Relaxed surfaces of NpPd2Ge2 (I4/mmm)

Miller indices refer to the conventional cell with roughly a = 4.2 Å, c = 10.6 Å. A slab's termination, or an adsorbate's site, needn't be the most stable one. Unless it was free, the lattice is the bulk crystal's, which may come from another functional.

A (101) slab with H added as an adsorbate (8 Ge, 1 H, 4 Np and 8 Pd atoms, net moment 0.2 μB), relaxed in RPBE with the first 11 atoms held:
21
Lattice="-2.1436 5.6923 0 -8.5743 0 0 0 0 23.2064" pbc="T T F"
Np -4.235 3.154 6.803
Ge -6.418 5.222 7.192
Ge -2.134 5.293 7.648
Pd -6.347 0.797 7.691
Pd -2.194 0.801 7.707
Ge -6.462 3.131 8.805
Ge -2.065 3.044 8.938
Pd -8.519 1.695 9.278
Pd -4.28 1.741 9.415
Np -8.554 4.998 10.311
Np -4.308 4.948 10.395
Pd -6.439 2.546 11.323
Pd -2.169 2.531 11.408
Ge -8.611 1.199 11.779
Ge -4.273 1.159 11.885
Pd -8.576 3.423 13.033
Pd -4.308 3.427 13.022
Ge -2.161 4.67 13.041
Ge -6.44 4.637 13.169
Np -6.479 1.049 14.089
H -6.575 1.383 16.097

A (101) slab (8 Ge, 4 Np and 8 Pd atoms, net moment 8.8 μB), relaxed in RPBE with the first 11 atoms held:
20
Lattice="-2.1436 5.6923 0 -8.5743 0 0 0 0 23.2064" pbc="T T F"
Np -4.235 3.154 6.803
Ge -6.418 5.222 7.192
Ge -2.134 5.293 7.648
Pd -6.347 0.797 7.691
Pd -2.194 0.801 7.707
Ge -6.462 3.131 8.805
Ge -2.065 3.044 8.938
Pd -8.519 1.695 9.278
Pd -4.28 1.741 9.415
Np -8.554 4.998 10.311
Np -4.308 4.948 10.395
Pd -6.444 2.533 11.3
Pd -2.201 2.553 11.429
Ge -8.654 1.209 11.769
Ge -4.26 1.119 11.886
Pd -4.371 3.436 13.02
Pd -8.54 3.451 12.999
Ge -2.169 4.646 13.059
Ge -6.443 4.702 13.477
Np -6.48 1.057 13.886

A (101) slab with CO added as an adsorbate (1 C, 8 Ge, 4 Np, 1 O and 8 Pd atoms, net moment 0.6 μB), relaxed in RPBE with the first 11 atoms held:
22
Lattice="-2.1436 5.6923 0 -8.5743 0 0 0 0 23.2064" pbc="T T F"
Np -4.235 3.154 6.803
Ge -6.418 5.222 7.192
Ge -2.134 5.293 7.648
Pd -6.347 0.797 7.691
Pd -2.194 0.801 7.707
Ge -6.462 3.131 8.805
Ge -2.065 3.044 8.938
Pd -8.519 1.695 9.278
Pd -4.28 1.741 9.415
Np -8.554 4.998 10.311
Np -4.308 4.948 10.395
Pd -6.439 2.495 11.293
Pd -2.204 2.537 11.411
Ge -8.643 1.22 11.772
Ge -4.27 1.129 11.899
Pd -8.541 3.471 12.967
Pd -4.359 3.475 13
Ge -2.157 4.658 13.016
Ge -6.448 4.699 13.492
Np -6.415 1.037 13.965
C -4.395 1.333 15.285
O -3.491 1.486 16.006
